Relaxed structures from a DFT study of the gas-phase protolysis Si(CH3)3(N(CH3)2) + HCl → SiCl(CH3)3 + HN(CH3)2

They can include metastable forms and fragments. Learned potentials proposed many of the starting structures.

The reactants' complex (5 C, 1 Cl, 16 H, 1 N and 1 Si atoms, singlet), relaxed in ωB97X-D3(BJ):
24
pbc="F F F"
C -1.945 -0.672 -0.446
H -1.99 -0.106 -1.384
H -2.495 -0.134 0.34
H -2.411 -1.654 -0.615
N -0.534 -0.867 -0.06
C -0.402 -1.733 1.126
H -0.901 -2.693 0.93
H -0.854 -1.257 2.01
H 0.661 -1.931 1.314
Si 0.469 0.665 -0.012
C -0.214 1.719 1.367
H -1.266 1.997 1.196
H -0.139 1.222 2.346
H 0.367 2.654 1.427
C 2.214 0.121 0.302
H 2.895 0.97 0.129
H 2.476 -0.681 -0.406
H 2.377 -0.234 1.33
C 0.274 1.455 -1.678
H -0.723 1.894 -1.834
H 1.015 2.263 -1.786
H 0.466 0.704 -2.46
Cl 0.712 -2.258 -2.216
H -0.054 -1.444 -0.92
